Relaxed structures from a DFT study of Sn on Si's site at the Si core of the basal 30° Shockley partial in SiC (P63mc)

They can include metastable forms and reference structures, such as a clean host or a free molecule. Learned potentials proposed many of the starting structures, and made any amorphous part.

The defect in the dipole's cell (C448Si447Sn), relaxed in r2SCAN:
896
Lattice="19.1785 -20.1684 -0.681 18.2296 20.1684 0.7312 0 0 12.3107" pbc="T T T"
Si 11.867 0.265 0.047
Si 20.797 -2.198 0.143
C 15.392 -0.33 0.088
C 17.271 -17.957 0.191
Si 20.835 -17.333 0.195
C 20.887 -15.443 0.249
C 20.89 -5.357 0.246
Si 19.099 -4.73 0.232
C 19.037 -2.834 0.165
C 24.436 -2.807 0.184
Si 15.487 -2.219 0.194
C 15.553 -15.434 0.284
Si 19.113 -14.81 0.259
C 19.14 -12.915 0.29
C 24.501 -12.929 0.315
Si 15.585 -12.288 0.324
Si 20.924 -12.292 0.292
C 15.592 -10.403 0.324
C 20.93 -10.401 0.303
Si 17.368 -9.773 0.302
Si 22.712 -9.768 0.326
C 17.36 -7.88 0.285
C 22.702 -7.869 0.322
Si 15.581 -7.261 0.299
Si 20.915 -7.248 0.286
C 15.56 -5.375 0.272
Si 13.78 -4.755 0.312
Si 24.473 -4.707 0.28
C 13.738 -2.862 0.276
Si 10.248 -2.318 0.337
Si 26.224 -2.15 0.259
C 13.806 -12.903 0.362
C 10.257 -10.387 0.426
C 26.288 -10.407 0.386
Si 12.037 -9.772 0.375
C 12.033 -7.891 0.356
Si 10.253 -7.284 0.416
Si 26.283 -7.227 0.402
C 10.249 -5.412 0.421
C 26.279 -5.323 0.377
Si 28.072 -9.775 0.454
C 28.069 -7.864 0.481
Si 8.479 -4.784 0.495
C 8.486 -2.906 0.535
C 31.684 -5.357 0.601
Si 29.909 -4.709 0.554
C 29.975 -2.81 0.63
Si 8.666 0.247 0.592
C 3.222 -2.844 0.666
Si 4.999 -2.221 0.65
Si 31.773 -2.194 0.703
C 5.074 -0.327 0.749
C 31.886 -0.298 0.84
Si 3.325 0.312 0.777
Si 35.423 0.321 0.838
Si 30.148 0.344 0.913
C 3.425 2.202 0.874
Si 7.05 2.786 0.938
C 8.847 2.114 0.989
C 30.204 2.243 1.023
Si 33.74 2.845 0.96
C 7.09 4.683 0.996
Si 5.303 5.336 0.965
Si 7.111 7.857 1.041
Si 28.481 2.973 1.136
Si 10.698 5.295 1.123
Si 32.018 5.375 1.067
C 10.69 7.209 1.125
C 28.491 4.83 1.159
Si 26.712 5.427 1.239
C 26.71 7.303 1.231
Si 12.473 7.85 1.207
Si 28.489 7.909 1.171
C 12.467 9.749 1.218
Si 24.926 10.402 1.227
C 24.929 12.283 1.222
C 24.998 2.253 1.311
C 12.497 4.682 1.259
C 23.182 4.755 1.32
Si 16.076 5.349 1.328
Si 21.404 5.375 1.341
C 16.053 7.245 1.284
C 21.384 7.267 1.308
Si 17.828 7.876 1.304
Si 23.154 7.9 1.283
C 17.819 9.765 1.293
C 23.15 9.779 1.265
Si 14.251 10.386 1.263
Si 19.598 10.4 1.292
C 14.258 12.287 1.284
C 19.606 12.293 1.3
Si 12.478 12.917 1.251
Si 17.83 12.915 1.309
Si 23.159 12.91 1.269
C 17.857 14.804 1.34
C 23.175 14.793 1.3
Si 16.086 15.437 1.34
Si 21.412 15.432 1.337
Si 25.075 0.351 1.43
C 14.339 2.189 1.423
C 19.702 2.218 1.428
Si 12.523 2.785 1.354
Si 17.915 2.838 1.427
Si 23.222 2.867 1.369
C 17.864 4.727 1.358
C 16.138 17.333 1.402
Si 17.927 17.963 1.418
C 23.342 -0.298 1.522
Si 19.802 0.323 1.535
C 18.005 19.859 1.496
C 18.055 -0.321 1.576
Si 14.449 0.298 1.6
C 19.931 -17.96 1.72
Si 18.167 -17.329 1.738
C 16.386 -2.846 1.734
C 21.725 -2.824 1.696
Si 18.141 -2.209 1.689
Si 23.498 -2.184 1.689
C 12.66 -0.352 1.694
C 18.215 -15.44 1.793
Si 16.447 -14.805 1.823
Si 21.792 -14.817 1.797
C 21.818 -12.919 1.828
Si 18.251 -12.291 1.834
C 18.258 -10.403 1.84
Si 20.037 -9.77 1.839
C 14.693 -7.88 1.846
C 20.027 -7.875 1.826
Si 18.245 -7.254 1.817
C 18.221 -5.366 1.782
C 23.579 -5.339 1.822
Si 16.437 -4.739 1.793
Si 21.778 -4.72 1.777
Si 12.825 -2.234 1.807
C 16.471 -12.913 1.853
Si 12.925 -12.273 1.912
Si 23.605 -12.298 1.851
C 12.927 -10.396 1.905
C 23.608 -10.402 1.87
Si 14.702 -9.771 1.866
Si 25.392 -9.768 1.917
C 25.385 -7.859 1.926
Si 12.912 -7.265 1.883
Si 23.595 -7.236 1.864
C 12.892 -5.379 1.867
Si 11.112 -4.757 1.943
Si 27.193 -4.664 1.917
C 27.212 -2.727 1.851
Si 9.364 -9.771 1.973
C 9.362 -7.896 1.961
Si 7.589 -7.274 2.021
Si 28.968 -7.23 2.038
C 7.598 -5.399 2.045
C 11.065 -2.831 1.95
C 28.98 -5.323 2.058
Si 5.839 -4.749 2.105
Si 7.665 -2.259 2.117
Si 32.59 -4.725 2.164
C 5.876 -2.856 2.163
C 32.649 -2.828 2.236
Si 2.351 -2.209 2.216
Si 29.061 -2.162 2.156
C 7.826 -0.367 2.195
Si 34.442 -2.202 2.271
C 2.421 -0.314 2.294
Si 0.669 0.318 2.316
Si 6.025 0.287 2.277
Si 27.637 0.55 2.346
C 34.526 -0.306 2.367
Si 32.767 0.33 2.404
C 6.125 2.174 2.445
Si 4.343 2.818 2.43
C 29.276 -0.293 2.456
C 32.847 2.22 2.495
C 4.394 4.711 2.488
Si 9.78 2.726 2.62
Si 31.094 2.863 2.564
C 9.791 4.644 2.626
C 31.126 4.752 2.612
Si 8 5.307 2.56
C 8.008 7.219 2.585
C 27.62 2.371 2.699
Si 29.372 5.422 2.69
C 29.378 7.299 2.7
Si 9.793 7.846 2.654
C 9.789 9.751 2.682
Si 11.571 10.388 2.747
Si 25.852 2.92 2.82
C 25.828 4.795 2.794
Si 13.395 5.328 2.8
Si 24.054 5.4 2.843
C 13.376 7.229 2.761
C 18.721 7.256 2.85
C 24.044 7.285 2.819
Si 15.155 7.864 2.811
Si 20.494 7.886 2.845
Si 25.818 7.908 2.775
C 15.146 9.757 2.808
C 20.487 9.771 2.829
C 25.815 9.781 2.757
Si 16.927 10.393 2.829
Si 22.263 10.405 2.809
C 11.573 12.296 2.775
C 16.935 12.29 2.843
C 22.269 12.292 2.811
Si 15.157 12.913 2.832
Si 20.497 12.916 2.839
C 11.606 2.135 2.897
C 22.354 2.231 2.927
C 15.19 4.713 2.868
C 20.527 4.737 2.892
Si 18.745 5.361 2.889
C 15.185 14.805 2.865
C 20.519 14.802 2.87
Si 18.753 15.436 2.888
C 18.8 17.33 2.946
C 26.054 -0.248 2.986
Si 22.445 0.335 3.044
C 17.034 2.207 2.975
Si 15.237 2.824 2.95
Si 20.574 2.849 2.951
C 15.4 -0.334 3.131
C 20.697 -0.311 3.092
Si 17.145 0.312 3.088
C 19.045 -2.834 3.24
Si 20.811 -2.199 3.214
C 17.271 -17.956 3.268
Si 20.836 -17.334 3.271
C 20.887 -15.444 3.326
Si 19.113 -14.81 3.336
C 15.559 -5.376 3.346
C 20.892 -5.356 3.322
Si 19.1 -4.73 3.309
C 13.738 -2.867 3.333
C 24.447 -2.789 3.264
Si 15.485 -2.222 3.259
Si 26.238 -2.119 3.294
Si 11.79 0.254 3.295
C 15.554 -15.433 3.361
C 13.807 -12.902 3.439
C 19.14 -12.915 3.368
C 24.499 -12.927 3.392
Si 15.585 -12.288 3.4
Si 20.924 -12.292 3.369
C 15.592 -10.404 3.399
C 20.93 -10.401 3.38
Si 17.368 -9.773 3.379
Si 22.712 -9.768 3.402
C 12.033 -7.891 3.433
C 17.359 -7.881 3.361
C 22.702 -7.867 3.397
Si 15.581 -7.261 3.376
Si 20.915 -7.247 3.363
C 26.281 -5.308 3.441
Si 13.78 -4.758 3.384
Si 24.477 -4.694 3.358
C 10.256 -10.385 3.503
C 26.288 -10.409 3.464
Si 12.037 -9.772 3.45
Si 28.071 -9.773 3.53
Si 10.253 -7.285 3.485
Si 26.284 -7.22 3.473
C 10.247 -5.415 3.491
C 28.067 -7.86 3.558
Si 8.476 -4.79 3.584
Si 29.899 -4.702 3.631
C 8.473 -2.916 3.646
Si 10.227 -2.316 3.598
C 31.678 -5.353 3.678
C 3.222 -2.844 3.738
C 29.946 -2.805 3.7
Si 5.001 -2.221 3.72
Si 31.759 -2.188 3.778
C 5.083 -0.327 3.792
Si 3.33 0.311 3.834
Si 8.593 0.262 3.841
C 31.864 -0.293 3.934
Si 35.427 0.322 3.916
C 3.428 2.201 3.948
Si 30.106 0.353 4.005
Si 7.035 2.801 4.023
Si 33.741 2.847 4.037
Si 5.299 5.34 4.043
C 8.812 2.138 4.086
C 30.206 2.242 4.107
C 7.082 4.693 4.076
Si 32.02 5.376 4.144
Si 7.111 7.856 4.119
C 10.217 -0.507 4.16
Si 28.476 2.935 4.221
C 28.488 4.81 4.239
Si 10.7 5.295 4.197
C 10.691 7.209 4.201
Si 28.488 7.912 4.247
C 12.502 4.687 4.33
Si 26.714 5.423 4.314
C 26.71 7.301 4.306
Si 12.474 7.85 4.284
C 12.467 9.751 4.295
C 23.15 9.779 4.342
Si 14.251 10.388 4.34
Si 24.927 10.403 4.303
C 24.93 12.284 4.299
Si 12.476 12.92 4.328
Si 23.16 12.911 4.345
C 24.996 2.266 4.384
Si 12.536 2.795 4.426
Si 23.222 2.868 4.443
C 17.863 4.725 4.436
C 23.181 4.757 4.397
Si 16.075 5.348 4.406
Si 21.403 5.376 4.418
C 16.052 7.244 4.362
C 21.384 7.267 4.386
Si 17.828 7.876 4.382
Si 23.153 7.9 4.36
C 17.819 9.765 4.37
Si 19.598 10.4 4.37
C 14.256 12.289 4.361
C 19.606 12.293 4.377
Si 17.831 12.914 4.387
C 17.858 14.804 4.418
C 23.176 14.794 4.373
Si 16.088 15.437 4.418
Si 21.412 15.432 4.412
Si 25.113 0.373 4.494
C 14.355 2.191 4.495
C 19.7 2.217 4.505
Si 17.912 2.836 4.504
C 16.145 17.332 4.479
Si 17.93 17.963 4.496
C 23.362 -0.288 4.585
Si 19.791 0.321 4.612
C 18.006 19.859 4.575
C 18.036 -0.32 4.654
Si 14.534 0.297 4.663
C 19.934 -17.961 4.798
Si 18.168 -17.33 4.816
C 16.376 -2.843 4.809
C 21.73 -2.821 4.771
Si 18.134 -2.209 4.762
Si 23.503 -2.174 4.763
C 12.845 -0.367 4.751
C 18.216 -15.44 4.871
Si 16.446 -14.805 4.901
Si 21.789 -14.813 4.876
C 16.47 -12.912 4.931
C 21.816 -12.916 4.906
Si 18.251 -12.291 4.912
Si 23.605 -12.298 4.929
C 18.257 -10.403 4.917
C 23.609 -10.402 4.947
Si 14.707 -9.776 4.944
Si 20.036 -9.771 4.916
C 14.704 -7.893 4.924
C 20.026 -7.875 4.902
Si 18.243 -7.254 4.894
Si 23.595 -7.235 4.938
C 12.926 -5.418 4.944
C 18.217 -5.366 4.857
C 23.58 -5.338 4.895
Si 16.432 -4.738 4.87
Si 21.781 -4.718 4.852
C 27.199 -2.732 4.882
Si 12.87 -2.261 4.881
Si 12.925 -12.271 4.988
C 12.929 -10.394 4.983
Si 25.392 -9.766 4.993
C 9.365 -7.888 5.04
C 25.385 -7.856 4.999
Si 12.929 -7.285 4.96
Si 11.153 -4.837 5.018
Si 27.188 -4.662 4.983
C 11.165 -3.008 5.02
Si 9.366 -9.768 5.051
Si 7.588 -7.276 5.1
Si 28.967 -7.228 5.115
C 7.59 -5.404 5.125
C 28.976 -5.323 5.134
Si 5.829 -4.755 5.183
Si 32.592 -4.725 5.238
C 5.844 -2.869 5.243
Si 7.602 -2.251 5.199
Si 29.031 -2.15 5.225
C 32.655 -2.829 5.301
Si 2.358 -2.209 5.294
Si 34.446 -2.201 5.342
C 7.614 -0.358 5.296
C 2.44 -0.313 5.37
C 34.531 -0.306 5.441
Si 0.677 0.317 5.394
Si 5.928 0.303 5.369
C 29.164 -0.262 5.515
Si 32.778 0.332 5.472
C 6.101 2.188 5.525
Si 4.333 2.83 5.51
C 32.85 2.222 5.572
Si 31.098 2.866 5.637
C 4.388 4.719 5.566
Si 8.002 5.308 5.637
Si 9.799 2.739 5.687
C 9.797 4.651 5.703
C 31.128 4.755 5.688
C 8.009 7.219 5.664
Si 9.793 7.846 5.732
C 27.591 2.387 5.768
Si 29.374 5.43 5.756
C 13.375 7.227 5.84
C 29.379 7.304 5.773
C 9.789 9.751 5.759
C 25.816 9.783 5.834
Si 11.571 10.389 5.825
C 10.243 -0.515 5.899
Si 25.835 2.944 5.889
C 15.189 4.712 5.948
C 25.822 4.81 5.871
Si 13.393 5.324 5.881
Si 24.05 5.408 5.919
C 18.721 7.256 5.927
C 24.041 7.29 5.897
Si 15.154 7.864 5.889
Si 20.493 7.887 5.922
Si 25.818 7.909 5.851
C 15.145 9.757 5.885
C 20.487 9.772 5.907
Si 16.927 10.393 5.907
Si 22.263 10.405 5.886
C 11.572 12.297 5.852
C 16.935 12.289 5.92
C 22.27 12.294 5.888
Si 15.157 12.913 5.909
Si 20.498 12.916 5.916
C 15.186 14.805 5.941
C 20.521 14.803 5.948
C 25.952 -0.277 6.047
C 11.637 2.153 5.956
C 22.354 2.233 6.003
Si 15.234 2.823 6.031
Si 20.574 2.849 6.027
C 20.526 4.738 5.969
Si 18.745 5.362 5.966
Si 18.754 15.436 5.966
C 18.803 17.331 6.025
Si 22.448 0.337 6.109
Si 27.595 0.568 6.131
C 17.033 2.206 6.057
C 15.392 -0.33 6.242
C 20.699 -0.311 6.162
Si 11.867 0.265 6.202
Si 17.142 0.312 6.186
C 17.271 -17.957 6.347
C 19.037 -2.835 6.309
C 24.434 -2.802 6.346
Si 15.487 -2.219 6.348
Si 20.798 -2.2 6.281
Si 26.221 -2.14 6.331
Si 20.835 -17.333 6.351
C 15.552 -15.434 6.44
C 20.887 -15.443 6.404
Si 19.113 -14.81 6.415
C 19.14 -12.915 6.446
Si 20.924 -12.292 6.447
C 17.36 -7.88 6.44
Si 20.915 -7.248 6.438
C 15.56 -5.375 6.427
C 20.89 -5.358 6.395
Si 19.099 -4.73 6.383
Si 24.472 -4.703 6.436
C 13.738 -2.862 6.431
C 13.805 -12.902 6.518
C 24.501 -12.929 6.47
Si 15.584 -12.288 6.479
C 15.592 -10.403 6.48
C 20.93 -10.402 6.458
C 26.288 -10.407 6.542
Si 12.037 -9.772 6.53
Si 17.368 -9.773 6.457
Si 22.712 -9.769 6.478
C 12.033 -7.891 6.511
C 22.702 -7.87 6.47
Si 15.581 -7.261 6.454
Si 26.283 -7.221 6.547
C 26.277 -5.315 6.51
Si 13.78 -4.755 6.467
Si 10.248 -2.318 6.492
C 10.257 -10.387 6.581
Si 28.072 -9.772 6.607
C 28.068 -7.861 6.635
Si 10.253 -7.284 6.572
C 10.249 -5.412 6.576
Si 8.479 -4.784 6.651
Si 29.908 -4.702 6.7
C 8.486 -2.906 6.691
C 29.98 -2.804 6.747
Si 8.666 0.247 6.747
C 31.683 -5.355 6.753
C 3.222 -2.844 6.822
Si 4.999 -2.221 6.806
Si 31.776 -2.192 6.84
C 5.074 -0.327 6.904
Si 3.326 0.312 6.933
C 31.883 -0.296 6.993
Si 35.424 0.321 6.994
C 3.425 2.202 7.029
Si 30.143 0.346 7.064
C 8.847 2.114 7.145
Si 7.05 2.786 7.094
Si 33.74 2.846 7.116
Si 5.303 5.336 7.12
C 30.203 2.246 7.176
C 7.09 4.683 7.152
Si 32.017 5.376 7.223
Si 7.112 7.857 7.197
Si 28.485 2.991 7.284
C 28.493 4.843 7.309
Si 10.698 5.295 7.278
C 10.691 7.209 7.28
Si 28.488 7.909 7.325
C 12.497 4.682 7.414
Si 26.71 5.43 7.391
C 16.053 7.245 7.439
C 26.708 7.305 7.385
Si 12.473 7.85 7.362
Si 23.153 7.901 7.438
C 12.467 9.75 7.372
C 17.819 9.765 7.448
C 23.149 9.78 7.42
Si 14.251 10.387 7.418
Si 19.598 10.4 7.447
Si 24.927 10.402 7.382
C 14.258 12.288 7.438
C 24.929 12.283 7.378
Si 12.478 12.919 7.405
Si 23.16 12.91 7.425
C 24.988 2.283 7.453
Si 12.523 2.785 7.51
Si 23.215 2.88 7.52
C 17.864 4.727 7.513
C 23.177 4.764 7.474
Si 16.076 5.349 7.483
Si 21.4 5.379 7.496
C 21.382 7.27 7.464
Si 17.828 7.876 7.459
C 19.606 12.293 7.455
Si 17.83 12.915 7.464
C 17.857 14.804 7.495
C 23.175 14.793 7.456
Si 16.086 15.437 7.495
Si 21.412 15.431 7.493
Si 25.053 0.393 7.57
C 14.339 2.189 7.578
C 19.703 2.217 7.582
Si 17.916 2.838 7.582
C 16.139 17.333 7.557
Si 17.927 17.963 7.573
C 18.055 -0.321 7.729
C 23.332 -0.294 7.675
Si 19.802 0.321 7.688
C 18.005 19.859 7.651
C 21.696 -2.825 7.836
C 27.308 -2.773 7.833
Si 18.142 -2.21 7.84
Si 23.457 -2.187 7.829
C 12.661 -0.352 7.85
Si 14.45 0.298 7.756
C 19.931 -17.96 7.876
Si 18.167 -17.329 7.894
C 18.215 -15.44 7.948
C 18.222 -5.365 7.936
Si 16.438 -4.739 7.948
Si 21.772 -4.721 7.927
C 16.388 -2.846 7.887
Si 16.446 -14.805 7.978
Si 21.792 -14.817 7.953
C 16.47 -12.913 8.009
C 21.818 -12.918 7.984
Si 18.251 -12.291 7.989
Si 23.606 -12.296 8.006
C 18.259 -10.403 7.995
C 23.609 -10.399 8.025
Si 14.702 -9.77 8.022
Si 20.037 -9.77 7.994
C 14.694 -7.88 8.002
C 20.028 -7.874 7.98
Si 12.913 -7.265 8.038
Si 18.246 -7.254 7.972
Si 23.592 -7.242 8.013
C 12.893 -5.379 8.022
C 23.571 -5.354 7.966
Si 27.211 -4.673 8.035
Si 12.826 -2.234 7.963
Si 12.924 -12.272 8.068
C 12.928 -10.396 8.061
Si 9.364 -9.771 8.129
Si 25.394 -9.763 8.072
C 9.362 -7.896 8.117
C 25.387 -7.85 8.079
Si 11.113 -4.757 8.099
C 11.065 -2.831 8.106
Si 7.59 -7.274 8.177
Si 28.973 -7.233 8.191
C 7.598 -5.399 8.2
C 28.99 -5.332 8.208
Si 5.839 -4.749 8.26
Si 32.588 -4.725 8.317
C 5.876 -2.856 8.319
Si 7.665 -2.259 8.272
Si 29.087 -2.167 8.273
C 32.642 -2.827 8.385
Si 2.35 -2.209 8.372
Si 34.439 -2.202 8.424
C 7.826 -0.367 8.351
C 2.421 -0.314 8.449
Si 6.025 0.287 8.433
C 34.524 -0.306 8.522
Si 0.669 0.318 8.472
Si 27.645 0.603 8.481
C 29.264 -0.292 8.61
Si 32.765 0.329 8.558
C 6.125 2.174 8.6
Si 4.344 2.819 8.585
C 4.394 4.712 8.643
C 32.846 2.22 8.65
Si 31.092 2.862 8.719
Si 8.001 5.307 8.715
C 8.008 7.219 8.741
C 27.63 2.41 8.846
Si 9.78 2.726 8.775
C 9.791 4.644 8.781
C 31.125 4.752 8.768
Si 29.371 5.425 8.846
Si 9.793 7.847 8.809
C 9.788 9.752 8.837
C 25.826 4.803 8.949
C 13.376 7.229 8.916
C 29.377 7.301 8.857
Si 25.817 7.909 8.93
C 25.815 9.782 8.913
Si 11.572 10.387 8.902
C 11.576 12.293 8.929
Si 25.848 2.931 8.973
C 15.191 4.713 9.023
C 20.525 4.74 9.048
Si 13.395 5.327 8.955
Si 18.743 5.362 9.045
Si 24.051 5.406 8.998
C 18.72 7.256 9.005
C 24.042 7.289 8.975
Si 15.155 7.864 8.966
Si 20.492 7.888 9.001
C 15.146 9.757 8.963
C 20.486 9.773 8.985
Si 16.927 10.394 8.984
Si 22.263 10.405 8.964
C 16.935 12.29 8.998
C 22.269 12.292 8.966
Si 15.157 12.913 8.987
Si 20.497 12.916 8.994
C 15.184 14.806 9.019
C 20.519 14.802 9.026
Si 18.752 15.436 9.044
C 26.027 -0.057 9.114
C 11.606 2.135 9.052
C 17.036 2.206 9.13
C 22.355 2.237 9.083
Si 15.238 2.823 9.105
Si 20.574 2.851 9.106
C 18.799 17.33 9.102
C 20.694 -0.31 9.247
Si 17.147 0.311 9.244
Si 22.44 0.341 9.198
C 15.401 -0.334 9.287
C 17.27 -17.957 9.424
Si 20.836 -17.334 9.427
C 19.039 -2.834 9.395
C 24.263 -2.849 9.412
Si 15.488 -2.222 9.414
Si 20.801 -2.2 9.368
C 15.553 -15.434 9.517
C 20.888 -15.443 9.482
Si 19.113 -14.81 9.492
C 19.14 -12.915 9.523
C 24.499 -12.926 9.547
Si 20.924 -12.292 9.524
C 20.93 -10.401 9.536
Si 17.368 -9.772 9.534
C 17.361 -7.88 9.516
Si 15.582 -7.261 9.531
Si 20.916 -7.246 9.518
C 15.561 -5.376 9.501
C 20.891 -5.354 9.478
Si 13.781 -4.758 9.539
Si 19.099 -4.729 9.464
Si 24.442 -4.717 9.511
C 13.739 -2.867 9.488
Sn 26.252 -2.115 9.509
Si 11.79 0.254 9.451
C 13.806 -12.902 9.595
Si 15.585 -12.288 9.555
C 15.592 -10.403 9.554
C 26.288 -10.407 9.619
Si 12.037 -9.772 9.606
Si 22.712 -9.768 9.558
C 12.033 -7.891 9.588
C 22.702 -7.868 9.552
Si 10.253 -7.285 9.64
Si 26.286 -7.206 9.627
C 10.247 -5.415 9.647
C 26.285 -5.277 9.595
C 10.257 -10.386 9.659
Si 28.071 -9.771 9.685
C 28.069 -7.857 9.712
Si 8.476 -4.79 9.74
C 31.68 -5.355 9.833
Si 29.9 -4.709 9.785
C 8.473 -2.917 9.801
Si 10.228 -2.316 9.753
C 3.222 -2.844 9.893
C 29.942 -2.809 9.851
Si 5 -2.221 9.875
Si 31.756 -2.191 9.931
C 5.083 -0.327 9.948
Si 3.329 0.311 9.99
Si 8.593 0.262 9.996
C 31.862 -0.295 10.088
Si 35.425 0.321 10.071
C 3.428 2.201 10.104
Si 30.102 0.349 10.16
C 8.812 2.138 10.241
Si 7.035 2.802 10.179
Si 33.74 2.846 10.193
C 7.082 4.694 10.231
Si 5.299 5.341 10.198
C 10.217 -0.507 10.315
C 30.204 2.24 10.262
Si 32.018 5.376 10.3
Si 7.111 7.857 10.274
Si 28.478 2.939 10.379
C 28.488 4.812 10.399
Si 10.7 5.295 10.352
C 10.691 7.209 10.356
Si 12.474 7.849 10.439
Si 28.487 7.911 10.404
C 12.468 9.748 10.45
C 12.503 4.687 10.485
Si 26.712 5.423 10.471
C 16.052 7.244 10.517
C 21.382 7.27 10.541
C 26.71 7.301 10.463
Si 17.828 7.876 10.537
Si 23.153 7.901 10.516
C 17.819 9.765 10.526
C 23.15 9.78 10.498
Si 14.251 10.387 10.495
Si 19.598 10.4 10.525
Si 24.927 10.403 10.459
C 14.258 12.288 10.516
C 19.606 12.293 10.533
C 24.93 12.284 10.454
Si 12.478 12.918 10.483
Si 17.83 12.914 10.542
Si 23.16 12.911 10.5
C 23.175 14.793 10.529
C 14.356 2.191 10.65
C 24.986 2.297 10.553
Si 12.536 2.795 10.581
Si 23.214 2.882 10.603
C 17.863 4.725 10.592
C 23.177 4.766 10.553
Si 16.075 5.348 10.561
Si 21.4 5.38 10.574
C 17.857 14.804 10.574
Si 16.086 15.437 10.573
Si 21.412 15.432 10.568
C 16.139 17.332 10.634
C 23.359 -0.284 10.74
Si 25.097 0.418 10.657
C 19.701 2.217 10.661
Si 17.913 2.836 10.66
Si 17.927 17.963 10.651
C 18.005 19.859 10.73
C 18.037 -0.32 10.811
Si 14.535 0.297 10.818
Si 19.792 0.321 10.77
C 21.697 -2.82 10.942
Si 18.135 -2.209 10.921
Si 23.458 -2.178 10.93
C 12.846 -0.367 10.906
C 19.934 -17.961 10.953
Si 18.168 -17.33 10.971
C 18.216 -15.441 11.026
Si 21.789 -14.813 11.031
C 18.219 -5.364 11.015
Si 16.433 -4.737 11.027
Si 21.773 -4.719 11.013
C 16.377 -2.843 10.967
Si 12.871 -2.261 11.036
Si 16.446 -14.806 11.056
C 16.47 -12.912 11.087
C 21.817 -12.916 11.062
Si 12.925 -12.272 11.145
Si 18.251 -12.291 11.067
Si 23.606 -12.296 11.085
C 12.929 -10.394 11.138
C 18.258 -10.403 11.073
C 23.609 -10.399 11.104
Si 14.707 -9.776 11.099
Si 20.037 -9.77 11.072
Si 25.394 -9.763 11.147
C 14.705 -7.893 11.079
C 20.027 -7.874 11.059
Si 12.93 -7.285 11.116
Si 18.244 -7.253 11.05
Si 23.593 -7.241 11.098
C 12.927 -5.418 11.099
C 23.572 -5.351 11.059
Si 9.366 -9.768 11.207
C 9.365 -7.888 11.195
C 25.388 -7.85 11.155
Si 11.153 -4.837 11.173
Si 27.214 -4.699 11.179
C 11.166 -3.008 11.175
C 27.306 -2.811 11.24
Si 7.588 -7.276 11.256
Si 28.976 -7.241 11.272
C 7.59 -5.404 11.28
C 28.994 -5.347 11.294
Si 5.829 -4.755 11.339
Si 32.589 -4.727 11.395
C 5.844 -2.869 11.398
Si 7.602 -2.251 11.354
Si 2.357 -2.209 11.449
Si 29.073 -2.163 11.419
C 32.644 -2.83 11.462
Si 34.44 -2.202 11.5
C 7.614 -0.358 11.451
C 2.439 -0.314 11.525
Si 0.677 0.317 11.549
Si 5.929 0.303 11.524
C 34.53 -0.307 11.596
Si 32.776 0.33 11.627
C 29.172 -0.269 11.676
C 6.101 2.188 11.68
C 32.849 2.22 11.727
Si 4.333 2.831 11.665
C 4.388 4.719 11.721
Si 9.799 2.739 11.843
Si 31.097 2.863 11.793
C 31.127 4.753 11.844
Si 8.002 5.308 11.792
C 8.008 7.219 11.819
C 27.59 2.373 11.926
C 9.796 4.651 11.858
Si 29.373 5.426 11.917
C 29.378 7.301 11.932
Si 9.793 7.846 11.887
C 9.789 9.751 11.914
C 25.824 4.808 12.033
Si 13.393 5.324 12.036
C 13.375 7.226 11.995
Si 15.154 7.863 12.044
Si 25.818 7.909 12.008
C 15.146 9.756 12.04
C 25.816 9.783 11.99
Si 11.574 10.385 11.98
Si 22.263 10.405 12.042
C 11.578 12.289 12.008
C 22.27 12.294 12.044
C 10.243 -0.515 12.054
C 11.637 2.154 12.111
Si 25.838 2.942 12.056
C 15.189 4.712 12.104
C 20.526 4.738 12.125
Si 18.745 5.362 12.122
Si 24.051 5.407 12.076
C 18.721 7.256 12.083
C 24.042 7.29 12.053
Si 20.493 7.887 12.079
C 20.487 9.772 12.063
Si 16.927 10.393 12.062
C 16.935 12.289 12.076
Si 15.157 12.913 12.065
Si 20.498 12.916 12.072
C 15.185 14.805 12.097
C 20.521 14.803 12.103
Si 18.753 15.436 12.122
C 25.953 -0.293 12.187
C 17.033 2.207 12.213
C 22.355 2.234 12.162
Si 15.234 2.823 12.186
Si 20.574 2.849 12.185
C 18.802 17.331 12.18
C 20.701 -0.309 12.323
Si 17.142 0.312 12.342
Si 22.451 0.339 12.268
Si 27.594 0.551 12.293
